Ir4Ga4AlB (C2/m)

This crystal was derived from Ir2In2B (Immm; itself a constructed crystal) by replacing 50% of the B by Al in an ordered pattern, then replacing In by Ga.

How was it computed?
r2SCAN: meta-GGA DFT, gave the structure
HSE06: hybrid DFT, relaxed for itself
PBEsol: plane-wave DFT, relaxed for itself

Computing times, on virtual CPUs of a shared AMD EPYC server
Method | k-points | One run
r2SCAN | 6×6×5 | 85 s on 1 CPU
PBEsol | 6×6×5 | 52 s on 1 CPU
HSE06 | 6×6×5 | 2.5 min on 4 CPUs
One run is the wall time to compute the 10-atom cell from scratch, at fixed geometry with those k-points, plus any analysis of its bands, orbitals and charges, which differs between methods.

HSE06 tends to make a metal's bands too wide and its moments too large, so a GGA is often nearer to measurement. The density of states is a broadened average over interpolated bands, and can be 20% or more from the value at the Fermi level itself.

Where are the atoms?
data_Ir4Ga4AlB
_symmetry_space_group_name_H-M 'C2/m'
_symmetry_Int_Tables_number 12
_cell_length_a 6.55
_cell_length_b 7.36
_cell_length_c 6.567
_cell_angle_alpha 90
_cell_angle_beta 113.31
_cell_angle_gamma 90
loop_
_atom_site_label
_atom_site_fract_x
_atom_site_fract_y
_atom_site_fract_z
Al1 0 0.5 0.5
B1 0 0 0
Ga1 0.2203 0.3075 0.2584
Ir1 0.0831 0 0.338
Ir2 0.3424 0 0.0914

What is known of its stability?
At 0 K, r2SCAN finds no imaginary vibration at the zone centre, though the machine-learned potential PET-OMAD-S finds it unstable, with imaginary vibration in a supercell of 80 atoms (down to 37i cm⁻¹).

What does the calculation predict?
Formation energy (eV/atom): r2SCAN gives −0.444, HSE06 gives −0.541, PBEsol gives −0.399
Volume per atom (Å³): r2SCAN gives 14.54, HSE06 gives 14.47, PBEsol gives 14.42
Bulk modulus (GPa): PBEsol gives 187
Density of states at E_F (states/eV per atom): r2SCAN gives 0.27, HSE06 gives 0.23, PBEsol gives 0.29
Shear modulus (GPa): PBEsol gives 58
Debye temperature from elasticity (K): PBEsol gives 295

It has no band gap in r2SCAN, and the states at the Fermi level are mainly Ir d and Ga p. It has none in HSE06 either.